Relaxed structures: P4/mbm Nb3Si2(100) on Pmn21 Te2SO7(010)

5 cells of Nb3Si2(100) on 3 of Te2SO7(010), with [01-2] along [101]; the film is strained by +4.4% and −0.8% in the plane and −0.9% along its normal. The learned potential PET-MAD placed the film on the substrate, for up to three pairs of terminations. DFT then relaxed up to 6 Å on each side of the interface, with the rest of the substrate held and the rest of the film rigid, and the same atoms of each slab alone.

The interface (60 Nb, 126 O, 18 S, 40 Si and 36 Te atoms), relaxed in r2SCAN+rVV10:
280
Lattice="4.5979 8.8242 0 -9.1958 8.8242 0 0 0 50.4" pbc="T T F"
O -4.279 4.415 6.879
O 0.319 4.415 6.879
O -4.279 13.239 6.879
S -0.27 4.416 8.166
S -4.868 13.24 8.166
S -0.27 13.24 8.166
O -1.135 3.195 8.381
O -5.73 5.638 8.384
O -1.132 5.638 8.384
O -5.733 12.019 8.381
O -1.135 12.019 8.381
O -5.73 14.462 8.384
O -3.867 4.413 9.297
O 0.731 4.413 9.297
O -3.867 13.237 9.297
Te -2.295 2.673 10.15
Te -2.302 6.148 10.158
Te 2.296 6.148 10.158
Te -6.893 11.497 10.15
Te -2.295 11.497 10.15
Te -2.302 14.972 10.158
O -0.623 1.97 10.765
O -1.781 4.411 10.819
O -5.231 6.855 10.772
O -0.633 6.855 10.772
O -5.221 10.794 10.765
O -0.623 10.794 10.765
O -6.379 13.235 10.819
O -1.781 13.235 10.819
O -5.231 15.679 10.772
O -2.92 6.41 12.079
O 1.678 6.41 12.079
O -8.683 8.822 12.11
O -4.085 8.822 12.11
O 0.513 8.822 12.11
O -7.51 11.227 12.073
O -2.912 11.227 12.073
O 1.686 11.227 12.073
O -2.92 15.234 12.079
Te -0.004 1.777 12.68
Te -4.606 7.047 12.685
Te -0.009 7.047 12.685
Te -4.602 10.601 12.68
Te -0.004 10.601 12.68
Te -4.607 15.871 12.685
O -4.462 4.412 13.677
O 0.136 4.412 13.677
O -4.462 13.236 13.677
O -6.175 8.824 13.806
O -1.577 8.824 13.806
O 3.021 8.824 13.806
O -3.496 7.604 14.597
O 1.102 7.604 14.597
O -8.094 10.044 14.597
O -3.496 10.044 14.597
O 1.102 10.044 14.597
O -3.496 16.428 14.597
S -7.258 8.824 14.802
S -2.66 8.824 14.802
S 1.938 8.824 14.802
S -0.361 4.412 15.048
S -4.959 13.236 15.048
S -0.361 13.236 15.048
O -1.197 3.192 15.253
O -5.795 5.632 15.253
O -1.197 5.632 15.253
O -5.795 12.016 15.253
O -1.197 12.016 15.253
O -5.795 14.456 15.253
O -3.876 4.412 16.043
O 0.722 4.412 16.043
O -3.876 13.236 16.043
O -6.761 8.824 16.173
O -2.163 8.824 16.173
O 2.435 8.824 16.173
Te -2.316 2.643 17.15
Te -2.316 6.181 17.15
Te 2.282 6.181 17.15
Te -6.914 11.467 17.15
Te -2.316 11.467 17.15
Te -2.316 15.005 17.15
O -0.596 2.091 17.735
O -5.194 6.733 17.735
O -0.596 6.733 17.735
O -5.194 10.915 17.735
O -0.596 10.915 17.735
O -5.194 15.557 17.735
O -1.881 4.412 17.759
O -6.479 13.236 17.759
O -1.881 13.236 17.759
O -2.895 6.503 19.045
O 1.703 6.503 19.045
O -8.778 8.824 19.021
O -4.18 8.824 19.021
O 0.418 8.824 19.021
O -7.493 11.145 19.045
O -2.895 11.145 19.045
O 1.703 11.145 19.045
O -2.895 15.327 19.045
Te -0.017 1.769 19.63
Te -4.615 7.055 19.63
Te -0.017 7.055 19.63
Te -4.615 10.593 19.63
Te -0.017 10.593 19.63
Te -4.615 15.879 19.63
O -4.462 4.412 20.607
O 0.136 4.412 20.607
O -4.462 13.236 20.607
O -6.175 8.824 20.737
O -1.577 8.824 20.737
O 3.021 8.824 20.737
O -3.496 7.604 21.528
O 1.102 7.604 21.528
O -8.094 10.044 21.528
O -3.496 10.044 21.528
O 1.102 10.044 21.528
O -3.496 16.428 21.528
S -7.258 8.824 21.733
S -2.66 8.824 21.733
S 1.938 8.824 21.733
S -0.361 4.412 21.978
S -4.959 13.236 21.978
S -0.361 13.236 21.978
O -1.197 3.192 22.183
O -5.795 5.632 22.183
O -1.197 5.632 22.183
O -5.795 12.016 22.183
O -1.197 12.016 22.183
O -5.795 14.456 22.183
O -3.876 4.412 22.974
O 0.722 4.412 22.974
O -3.876 13.236 22.974
O -6.769 8.841 23.113
O 2.434 8.84 23.113
O -2.149 8.864 23.1
Te -2.385 2.641 23.999
Te -7.044 11.617 24.039
Te -2.297 11.567 24.01
Te -2.374 15.107 24.112
Te -1.839 6.213 24.281
Te 2.177 6.361 24.312
O -0.62 2.024 24.548
O -5.192 6.867 24.637
O -5.004 15.42 24.596
O -5.302 10.967 24.734
O -0.594 10.991 24.663
O -1.882 13.314 24.698
O -1.854 4.311 24.751
O -6.633 13.318 24.825
O -0.141 6.381 24.921
O 1.742 10.859 25.888
O -7.643 11.218 25.936
O -2.948 6.293 26.022
O -4.063 8.9 26.026
O -2.925 11.291 26.001
O -2.886 15.468 25.971
O 2.324 6.997 26.109
O -9.029 8.876 26.095
Te -0.198 1.883 26.444
Te -4.568 7.076 26.45
Te -4.632 10.664 26.485
Te -4.831 15.852 26.461
O -0.31 8.901 26.609
Te -0.091 10.656 26.557
O -6.247 9.229 27.677
O -2.995 7.492 28.248
O 2.982 9.07 28.24
O -8.122 10.589 28.459
S -7.187 9.5 28.79
O -7.823 8.293 29.236
O 1.024 9.948 29.43
S 2.234 9.049 29.464
S -3.45 7.148 29.58
O -3.795 5.678 29.678
O 1.84 7.676 29.842
O -4.709 7.905 29.845
O -6.308 10.105 29.957
Te -4.997 13.803 29.971
O -2.419 7.479 30.562
O 3.003 9.663 30.636
Nb -6.13 11.712 31.434
Nb -4.093 4.654 31.498
Nb 2.252 6.327 31.458
Nb 1.131 10.696 31.489
Nb -5.337 8.971 31.55
Si 0.64 2.654 32.247
Si -1.983 13.211 32.212
Si -0.182 6.089 32.252
Si -7.628 7.929 32.264
Si -1.161 9.745 32.273
Nb 3.818 9.182 32.705
Nb -4.335 14.427 32.74
Nb -1.661 3.869 32.848
Nb -2.539 7.399 32.77
Nb -3.505 10.912 32.812
Nb 1.556 4.714 33.713
Nb -5.848 6.523 33.684
Nb 0.588 8.265 33.686
Nb -6.807 10.041 33.718
Nb -0.294 11.802 33.736
Si 2.997 7.025 33.866
Si -4.37 8.764 33.947
Si -5.31 12.317 33.919
Si -3.459 5.299 33.951
Si 2.05 10.539 33.95
Nb -0.138 2.355 34.811
Nb -1.043 5.931 34.8
Nb -1.968 9.435 34.805
Nb -2.882 12.966 34.793
Nb -3.818 16.495 34.809
Si 1.352 6.573 35.637
Si -6.026 8.323 35.658
Si 0.417 10.078 35.659
Si -6.938 11.862 35.671
Si -0.506 13.642 35.66
Nb -2.745 3.553 35.996
Nb -3.666 7.091 35.987
Nb 2.777 8.848 35.958
Nb -4.587 10.62 35.98
Nb -5.489 14.14 35.974
Nb 0.498 4.44 36.994
Nb -0.421 7.97 36.994
Nb -7.778 9.735 36.994
Nb -1.341 11.499 36.994
Nb -2.261 15.029 36.994
Si -0.961 2.16 37.287
Si -1.881 5.689 37.287
Si -2.8 9.219 37.287
Si -3.72 12.749 37.287
Si -4.639 16.278 37.287
Nb -4.286 5.02 38.139
Nb 2.151 6.785 38.139
Nb -5.206 8.55 38.139
Nb 1.231 10.314 38.139
Nb -6.125 12.079 38.139
Si 0.667 2.584 38.99
Si -0.252 6.114 38.99
Si -7.609 7.879 38.99
Si -1.172 9.644 38.99
Si -2.091 13.173 38.99
Nb -1.731 3.832 39.266
Nb -2.65 7.362 39.266
Nb 3.787 9.126 39.266
Nb -3.57 10.891 39.266
Nb -4.489 14.421 39.266
Nb 1.517 4.711 40.276
Nb -5.84 6.475 40.276
Nb 0.597 8.24 40.276
Nb -6.759 10.005 40.276
Nb -0.322 11.77 40.276
Si -3.488 5.237 40.64
Si 2.949 7.001 40.64
Si -4.408 8.766 40.64
Si 2.029 10.531 40.64
Si -5.328 12.296 40.64
Nb -0.152 2.369 41.432
Nb -1.072 5.899 41.432
Nb -1.991 9.428 41.432
Nb -2.911 12.958 41.432
Nb -3.831 16.488 41.432
Si 1.351 6.555 42.404
Si -6.006 8.32 42.404
Si 0.431 10.085 42.404
Si -6.926 11.85 42.404
Si -0.489 13.615 42.404
Nb -2.711 3.553 42.555
Nb -3.63 7.082 42.555
Nb 2.807 8.847 42.555
Nb -4.55 10.612 42.555
Nb -5.469 14.141 42.555
Nb 0.281 4.379 43.419
Nb -0.638 7.908 43.419
Nb -7.995 9.673 43.419
Nb -1.558 11.438 43.419
Nb -2.477 14.968 43.419
Si -0.981 2.145 43.953
Si -1.9 5.675 43.953
Si -2.82 9.204 43.953
Si -3.74 12.734 43.953
Si -4.659 16.264 43.953

The strained slab of P4/mbm Nb3Si2(100) alone (60 Nb and 40 Si atoms), relaxed in r2SCAN+rVV10:
100
Lattice="4.5979 8.8242 0 -9.1958 8.8242 0 0 0 25.6" pbc="T T F"
Nb -3.886 5.633 6.632
Nb 2.551 7.398 6.632
Nb -4.806 9.163 6.632
Nb 1.631 10.928 6.632
Nb -5.725 12.692 6.632
Si 1.007 3.191 7.122
Si 0.087 6.721 7.122
Si -7.269 8.485 7.122
Si -0.832 10.25 7.122
Si -1.752 13.78 7.122
Nb -0.391 0.911 7.807
Nb -1.311 4.441 7.807
Nb -2.231 7.971 7.807
Nb -3.15 11.501 7.807
Nb -4.07 15.03 7.807
Nb 1.946 5.335 8.523
Nb -5.41 7.1 8.523
Nb 1.027 8.865 8.523
Nb -6.33 10.63 8.523
Nb 0.107 12.395 8.523
Si -2.159 2.321 8.998
Si -3.079 5.851 8.998
Si 3.358 7.616 8.998
Si -3.999 9.381 8.998
Si -4.918 12.91 8.998
Nb 0.224 2.97 9.746
Nb -0.696 6.499 9.746
Nb -8.052 8.264 9.746
Nb -1.615 10.029 9.746
Nb -2.535 13.559 9.746
Si -4.773 5.382 10.612
Si 1.664 7.147 10.612
Si -5.692 8.912 10.612
Si 0.745 10.677 10.612
Si -6.612 12.442 10.612
Nb -2.413 4.142 10.96
Nb -3.332 7.672 10.96
Nb 3.105 9.437 10.96
Nb -4.252 11.202 10.96
Nb -5.171 14.731 10.96
Nb 0.833 5.028 11.955
Nb -6.523 6.792 11.955
Nb -0.086 8.557 11.955
Nb -7.443 10.322 11.955
Nb -1.006 12.087 11.955
Si -0.626 2.747 12.248
Si -1.546 6.277 12.248
Si -2.465 9.807 12.248
Si -3.385 13.336 12.248
Si -4.304 16.866 12.248
Nb -3.951 5.607 13.099
Nb 2.486 7.372 13.099
Nb -4.871 9.137 13.099
Nb 1.566 10.902 13.099
Nb -5.79 12.667 13.099
Si 1.002 3.172 13.951
Si 0.083 6.702 13.951
Si -7.274 8.466 13.951
Si -0.837 10.231 13.951
Si -1.756 13.761 13.951
Nb -0.476 0.89 14.226
Nb -1.396 4.419 14.226
Nb -2.315 7.949 14.226
Nb -3.235 11.479 14.226
Nb -4.154 15.008 14.226
Nb 1.852 5.298 15.237
Nb -5.505 7.063 15.237
Nb 0.932 8.828 15.237
Nb -6.424 10.593 15.237
Nb 0.013 12.357 15.237
Si -2.234 2.294 15.601
Si -3.153 5.824 15.601
Si 3.284 7.589 15.601
Si -4.073 9.354 15.601
Si -4.993 12.883 15.601
Nb 0.183 2.957 16.392
Nb -0.737 6.486 16.392
Nb -8.093 8.251 16.392
Nb -1.656 10.016 16.392
Nb -2.576 13.546 16.392
Si -4.752 5.378 17.365
Si 1.685 7.143 17.365
Si -5.671 8.908 17.365
Si 0.766 10.673 17.365
Si -6.591 12.438 17.365
Nb -2.376 4.14 17.516
Nb -3.295 7.67 17.516
Nb 3.142 9.434 17.516
Nb -4.215 11.199 17.516
Nb -5.134 14.729 17.516
Nb 0.617 4.966 18.38
Nb -6.74 6.731 18.38
Nb -0.303 8.496 18.38
Nb -7.66 10.261 18.38
Nb -1.223 12.025 18.38
Si -0.646 2.732 18.914
Si -1.565 6.262 18.914
Si -2.485 9.792 18.914
Si -3.405 13.321 18.914
Si -4.324 16.851 18.914

The interface (60 Nb, 126 O, 18 S, 40 Si and 36 Te atoms), relaxed in r2SCAN+rVV10:
280
Lattice="4.5979 8.8242 0 -9.1958 8.8242 0 0 0 50.4" pbc="T T F"
O -4.279 4.415 7.086
O 0.319 4.415 7.086
O -4.279 13.239 7.086
S -0.27 4.416 8.374
S -4.868 13.24 8.374
S -0.27 13.24 8.374
O -1.135 3.195 8.589
O -5.73 5.638 8.591
O -1.132 5.638 8.591
O -5.733 12.019 8.589
O -1.135 12.019 8.589
O -5.73 14.462 8.591
O -3.867 4.413 9.505
O 0.731 4.413 9.505
O -3.867 13.237 9.505
Te -2.295 2.673 10.357
Te -2.302 6.148 10.365
Te 2.296 6.148 10.365
Te -6.893 11.497 10.357
Te -2.295 11.497 10.357
Te -2.302 14.972 10.365
O -0.623 1.97 10.973
O -1.781 4.411 11.027
O -5.231 6.855 10.98
O -0.633 6.855 10.98
O -5.221 10.794 10.973
O -0.623 10.794 10.973
O -6.379 13.235 11.027
O -1.781 13.235 11.027
O -5.231 15.679 10.98
O -2.92 6.41 12.287
O 1.678 6.41 12.287
O -8.683 8.822 12.317
O -4.085 8.822 12.317
O 0.513 8.822 12.317
O -7.51 11.227 12.281
O -2.912 11.227 12.281
O 1.686 11.227 12.281
O -2.92 15.234 12.287
Te -0.004 1.777 12.887
Te -4.606 7.047 12.892
Te -0.009 7.047 12.892
Te -4.602 10.601 12.887
Te -0.004 10.601 12.887
Te -4.607 15.871 12.892
O -4.462 4.412 13.884
O 0.136 4.412 13.884
O -4.462 13.236 13.884
O -6.175 8.824 14.014
O -1.577 8.824 14.014
O 3.021 8.824 14.014
O -3.496 7.604 14.804
O 1.102 7.604 14.804
O -8.094 10.044 14.804
O -3.496 10.044 14.804
O 1.102 10.044 14.804
O -3.496 16.428 14.804
S -7.258 8.824 15.009
S -2.66 8.824 15.009
S 1.938 8.824 15.009
S -0.361 4.412 15.255
S -4.959 13.236 15.255
S -0.361 13.236 15.255
O -1.197 3.192 15.46
O -5.795 5.632 15.46
O -1.197 5.632 15.46
O -5.795 12.016 15.46
O -1.197 12.016 15.46
O -5.795 14.456 15.46
O -3.876 4.412 16.251
O 0.722 4.412 16.251
O -3.876 13.236 16.251
O -6.761 8.824 16.38
O -2.163 8.824 16.38
O 2.435 8.824 16.38
Te -2.316 2.643 17.358
Te -2.316 6.181 17.358
Te 2.282 6.181 17.358
Te -6.914 11.467 17.358
Te -2.316 11.467 17.358
Te -2.316 15.005 17.358
O -0.596 2.091 17.943
O -5.194 6.733 17.943
O -0.596 6.733 17.943
O -5.194 10.915 17.943
O -0.596 10.915 17.943
O -5.194 15.557 17.943
O -1.881 4.412 17.967
O -6.479 13.236 17.967
O -1.881 13.236 17.967
O -8.778 8.824 19.228
O -4.18 8.824 19.228
O 0.418 8.824 19.228
O -2.895 6.503 19.252
O 1.703 6.503 19.252
O -7.493 11.145 19.252
O -2.895 11.145 19.252
O 1.703 11.145 19.252
O -2.895 15.327 19.252
Te -0.017 1.769 19.837
Te -4.615 7.055 19.837
Te -0.017 7.055 19.837
Te -4.615 10.593 19.837
Te -0.017 10.593 19.837
Te -4.615 15.879 19.837
O -4.462 4.412 20.815
O 0.136 4.412 20.815
O -4.462 13.236 20.815
O -6.175 8.824 20.944
O -1.577 8.824 20.944
O 3.021 8.824 20.944
O -3.496 7.604 21.735
O 1.102 7.604 21.735
O -8.094 10.044 21.735
O -3.496 10.044 21.735
O 1.102 10.044 21.735
O -3.496 16.428 21.735
S -7.258 8.824 21.94
S -2.66 8.824 21.94
S 1.938 8.824 21.94
S -0.361 4.412 22.186
S -4.959 13.236 22.186
S -0.361 13.236 22.186
O -1.197 3.192 22.391
O -5.795 5.632 22.391
O -1.197 5.632 22.391
O -5.795 12.016 22.391
O -1.197 12.016 22.391
O -5.795 14.456 22.391
O -3.876 4.412 23.181
O 0.722 4.412 23.181
O -3.876 13.236 23.181
O -6.778 8.843 23.324
O 2.435 8.836 23.318
O -2.146 8.859 23.31
Te -2.4 2.688 24.235
Te -2.325 11.55 24.224
Te -7.02 11.561 24.219
Te -2.354 15.075 24.346
Te 2.18 6.307 24.437
Te -1.865 6.256 24.5
O -5.017 15.362 24.736
O -0.639 2.057 24.795
O -5.174 6.86 24.942
O -5.298 10.874 24.853
O -0.649 10.906 24.898
O -1.807 13.284 24.865
O -1.883 4.356 24.99
O -6.628 13.261 25.013
O -0.16 6.46 25.079
O -9.068 8.759 26.146
O 1.722 10.949 26.13
O 2.288 6.931 26.233
O -7.616 11.122 26.15
O -3.021 11.388 26.198
O -2.931 15.291 26.174
O -3.931 8.926 26.267
O -2.816 6.459 26.355
Te -0.151 1.743 26.631
Te -4.87 15.744 26.609
Te -4.511 7.135 26.718
Te -4.694 10.648 26.668
Te -0.105 10.742 26.794
O -0.22 8.99 27.012
O -6.33 8.823 27.345
O 2.883 8.853 28.221
S -7.112 8.797 28.617
O -7.895 7.587 28.734
O -7.911 10.03 28.706
O -3.737 10.312 28.994
O -3.329 7.885 29.115
S 2.152 8.672 29.438
O 1.283 7.492 29.511
S -2.996 9.209 29.597
O -6.055 8.802 29.708
O -1.595 9.493 29.768
O 1.418 9.941 29.798
Te -5.441 13.949 30.017
O 3.128 8.416 30.615
O -3.64 9.162 31.183
Nb 1.849 6.821 31.657
Nb -5.714 8.631 31.699
Si 0.243 4.603 31.836
Nb 0.836 10.436 31.751
Nb -6.486 12.171 31.794
Si -2.451 15.109 31.824
Nb -4.605 5.088 31.854
Si -0.64 8.067 31.92
Si -8.027 9.972 31.898
Si -1.538 11.689 31.874
Nb -3.074 7.495 32.586
Nb 3.382 9.188 32.614
Nb -3.948 10.882 32.593
Nb -2.15 3.873 32.672
Nb -4.838 14.431 32.695
Si 1.024 8.532 33.54
Si 1.898 5.023 33.562
Si -5.44 6.79 33.558
Si -6.362 10.312 33.578
Si 0.067 12.074 33.616
Nb 0.454 2.728 33.936
Nb -0.435 6.263 33.922
Nb -7.807 8.018 33.9
Nb -2.293 13.332 33.949
Nb -1.314 9.788 33.972
Nb -3.712 5.363 34.917
Nb 2.749 7.135 34.895
Nb -4.619 8.896 34.901
Nb 1.83 10.652 34.904
Nb -5.552 12.428 34.916
Si -2.267 7.634 35.131
Si -3.192 11.184 35.134
Si -0.418 0.592 35.154
Si -1.351 4.129 35.161
Si -4.094 14.716 35.179
Nb 1.07 4.774 36.045
Nb -6.289 6.554 36.041
Nb 0.147 8.305 36.037
Nb -7.215 10.076 36.045
Nb -0.78 11.838 36.054
Si -2.967 3.674 36.89
Si -3.887 7.204 36.89
Si 2.55 8.968 36.89
Si -4.807 10.733 36.89
Si -5.726 14.263 36.89
Nb -0.588 2.425 37.183
Nb -1.507 5.955 37.183
Nb -2.427 9.484 37.183
Nb -3.347 13.014 37.183
Nb -4.266 16.544 37.183
Nb -4.726 5.073 38.224
Nb 1.711 6.838 38.224
Nb -5.645 8.602 38.224
Nb 0.792 10.367 38.224
Nb -6.565 12.132 38.224
Si 0.252 4.557 38.516
Si -0.668 8.087 38.516
Si -8.024 9.852 38.516
Si -1.587 11.617 38.516
Si -2.507 15.146 38.516
Nb -2.153 3.896 39.353
Nb -3.073 7.425 39.353
Nb 3.364 9.19 39.353
Nb -3.992 10.955 39.353
Nb -4.912 14.485 39.353
Si 1.867 4.999 40.221
Si -5.489 6.764 40.221
Si 0.948 8.529 40.221
Si -6.409 10.294 40.221
Si 0.028 12.059 40.221
Nb 0.426 2.714 40.48
Nb -0.494 6.244 40.48
Nb -7.85 8.008 40.48
Nb -1.413 9.773 40.48
Nb -2.333 13.303 40.48
Nb -3.678 5.372 41.491
Nb 2.759 7.137 41.491
Nb -4.598 8.902 41.491
Nb 1.839 10.666 41.491
Nb -5.518 12.431 41.491
Si -0.391 0.598 41.795
Si -1.31 4.128 41.795
Si -2.23 7.657 41.795
Si -3.149 11.187 41.795
Si -4.069 14.717 41.795
Nb 1.091 4.781 42.705
Nb -6.265 6.546 42.705
Nb 0.172 8.311 42.705
Nb -7.185 10.075 42.705
Nb -0.748 11.84 42.705
Si -2.889 3.704 43.55
Si -3.808 7.233 43.55
Si 2.628 8.998 43.55
Si -4.728 10.763 43.55
Si -5.648 14.293 43.55
Nb -0.479 2.459 43.559
Nb -1.399 5.989 43.559
Nb -2.318 9.518 43.559
Nb -3.238 13.048 43.559
Nb -4.158 16.578 43.559

The strained slab of P4/mbm Nb3Si2(100) alone (60 Nb and 40 Si atoms), relaxed in r2SCAN+rVV10:
100
Lattice="4.5979 8.8242 0 -9.1958 8.8242 0 0 0 25.6" pbc="T T F"
Si 0.405 4.53 6.919
Nb -4.497 5.067 6.936
Nb 1.94 6.831 6.936
Si -0.514 8.06 6.919
Nb -5.417 8.596 6.936
Si -7.871 9.825 6.919
Nb 1.02 10.361 6.936
Si -1.434 11.589 6.919
Nb -6.336 12.126 6.936
Si -2.353 15.119 6.919
Nb -2.034 3.846 7.758
Nb -2.953 7.375 7.758
Nb 3.484 9.14 7.758
Nb -3.873 10.905 7.758
Nb -4.792 14.435 7.758
Si 2.005 4.963 8.67
Si -5.351 6.728 8.67
Si 1.085 8.492 8.67
Si -6.271 10.257 8.67
Si 0.166 12.022 8.67
Nb 0.577 2.681 9.026
Nb -0.343 6.21 9.026
Nb -7.699 7.975 9.026
Nb -1.262 9.74 9.026
Nb -2.182 13.27 9.026
Nb -3.609 5.313 10.005
Nb 2.828 7.078 10.005
Nb -4.529 8.843 10.005
Nb 1.908 10.608 10.005
Nb -5.448 12.373 10.005
Si -0.331 0.539 10.254
Si -1.251 4.068 10.254
Si -2.171 7.598 10.254
Si -3.09 11.128 10.254
Si -4.01 14.657 10.254
Nb 1.159 4.724 11.136
Nb -6.197 6.489 11.136
Nb 0.24 8.254 11.136
Nb -7.117 10.018 11.136
Nb -0.68 11.783 11.136
Si -2.877 3.62 11.988
Si -3.797 7.15 11.988
Si 2.64 8.915 11.988
Si -4.716 10.68 11.988
Si -5.636 14.209 11.988
Nb -0.498 2.371 12.281
Nb -1.417 5.901 12.281
Nb -2.337 9.431 12.281
Nb -3.256 12.96 12.281
Nb -4.176 16.49 12.281
Nb -4.636 5.019 13.322
Nb 1.801 6.784 13.322
Nb -5.555 8.549 13.322
Nb 0.882 10.314 13.322
Nb -6.475 12.079 13.322
Si 0.342 4.504 13.614
Si -0.577 8.033 13.614
Si -7.934 9.798 13.614
Si -1.497 11.563 13.614
Si -2.417 15.093 13.614
Nb -2.063 3.842 14.451
Nb -2.983 7.372 14.451
Nb 3.454 9.137 14.451
Nb -3.902 10.901 14.451
Nb -4.822 14.431 14.451
Si 1.957 4.946 15.319
Si -5.399 6.711 15.319
Si 1.038 8.475 15.319
Si -6.319 10.24 15.319
Si 0.118 12.005 15.319
Nb 0.516 2.66 15.578
Nb -0.404 6.19 15.578
Nb -7.76 7.955 15.578
Nb -1.323 9.72 15.578
Nb -2.243 13.249 15.578
Nb -3.588 5.318 16.589
Nb 2.849 7.083 16.589
Nb -4.508 8.848 16.589
Nb 1.929 10.613 16.589
Nb -5.428 12.378 16.589
Si -0.3 0.544 16.893
Si -1.22 4.074 16.893
Si -2.14 7.604 16.893
Si -3.059 11.133 16.893
Si -3.979 14.663 16.893
Nb 1.182 4.727 17.802
Nb -6.175 6.492 17.802
Nb 0.262 8.257 17.802
Nb -7.095 10.022 17.802
Nb -0.657 11.787 17.802
Si -2.799 3.65 18.648
Si -3.718 7.18 18.648
Si 2.719 8.945 18.648
Si -4.638 10.71 18.648
Si -5.558 14.239 18.648
Nb -0.389 2.405 18.657
Nb -1.309 5.935 18.657
Nb -2.228 9.465 18.657
Nb -3.148 12.994 18.657
Nb -4.067 16.524 18.657

The strained slab of P4/mbm Nb3Si2(100) alone (60 Nb and 40 Si atoms), relaxed in r2SCAN+rVV10:
100
Lattice="4.5979 8.8242 0 -9.1958 8.8242 0 0 0 25.6" pbc="T T F"
Si 0.612 1.862 6.665
Si -0.307 5.392 6.665
Si -1.227 8.921 6.665
Si -2.146 12.451 6.665
Si -3.066 15.981 6.665
Nb 1.853 4.087 7.218
Nb -5.503 5.852 7.218
Nb 0.934 7.617 7.218
Nb -6.423 9.382 7.218
Nb 0.014 11.147 7.218
Nb -1.137 3.27 8.095
Si -3.49 4.516 8.144
Si 2.947 6.28 8.143
Nb -2.056 6.799 8.095
Si -4.41 8.045 8.143
Nb 4.381 8.564 8.095
Si 2.027 9.81 8.144
Nb -2.976 10.329 8.095
Si -5.329 11.575 8.143
Nb -3.896 13.859 8.094
Nb 0.508 5.625 9.197
Nb -6.849 7.39 9.197
Nb -0.412 9.155 9.197
Nb -7.769 10.919 9.197
Nb -1.332 12.684 9.197
Si -1.005 1.423 9.979
Si -1.924 4.953 9.979
Si -2.844 8.482 9.978
Si -3.764 12.012 9.979
Si -4.683 15.542 9.979
Nb -4.269 6.2 10.354
Nb 2.168 7.965 10.354
Nb -5.188 9.73 10.354
Nb 1.249 11.494 10.354
Nb -6.108 13.259 10.354
Nb -0.165 3.55 11.359
Nb -1.084 7.079 11.359
Nb -8.441 8.844 11.359
Nb -2.004 10.609 11.359
Nb -2.923 14.139 11.359
Si 1.319 5.843 11.648
Si -6.038 7.607 11.648
Si 0.399 9.372 11.648
Si -6.957 11.137 11.648
Si -0.52 12.902 11.648
Nb -2.725 4.73 12.499
Nb -3.645 8.26 12.499
Nb 2.792 10.024 12.499
Nb -4.565 11.789 12.499
Nb -5.484 15.319 12.499
Si 0.597 1.871 13.35
Si -0.322 5.401 13.35
Si -1.242 8.93 13.35
Si -2.162 12.46 13.35
Si -3.081 15.99 13.35
Nb 2.057 4.15 13.641
Nb -5.3 5.915 13.641
Nb 1.137 7.68 13.641
Nb -6.219 9.444 13.641
Nb 0.218 11.209 13.641
Nb -1.188 3.267 14.632
Nb -2.108 6.797 14.632
Nb 4.329 8.562 14.632
Nb -3.028 10.327 14.632
Nb -3.947 13.856 14.632
Si -3.553 4.505 14.972
Si 2.884 6.27 14.972
Si -4.472 8.034 14.972
Si 1.965 9.799 14.972
Si -5.392 11.564 14.972
Nb 0.518 5.623 15.836
Nb -6.839 7.388 15.836
Nb -0.402 9.153 15.836
Nb -7.758 10.918 15.836
Nb -1.321 12.682 15.836
Si -0.959 1.442 16.574
Si -1.879 4.972 16.574
Si -2.798 8.501 16.574
Si -3.718 12.031 16.574
Si -4.638 15.561 16.574
Nb -4.249 6.208 17.048
Nb 2.188 7.973 17.048
Nb -5.168 9.738 17.048
Nb 1.269 11.503 17.048
Nb -6.088 13.268 17.048
Nb -0.123 3.56 17.81
Nb -1.043 7.09 17.81
Nb -8.4 8.855 17.81
Nb -1.963 10.62 17.81
Nb -2.882 14.149 17.81
Si 1.262 5.825 18.458
Si -6.095 7.59 18.458
Si 0.342 9.355 18.458
Si -7.014 11.12 18.458
Si -0.578 12.884 18.458
Nb -2.688 4.745 18.908
Nb -3.607 8.275 18.908
Nb 2.83 10.04 18.908
Nb -4.527 11.805 18.908
Nb -5.447 15.334 18.908
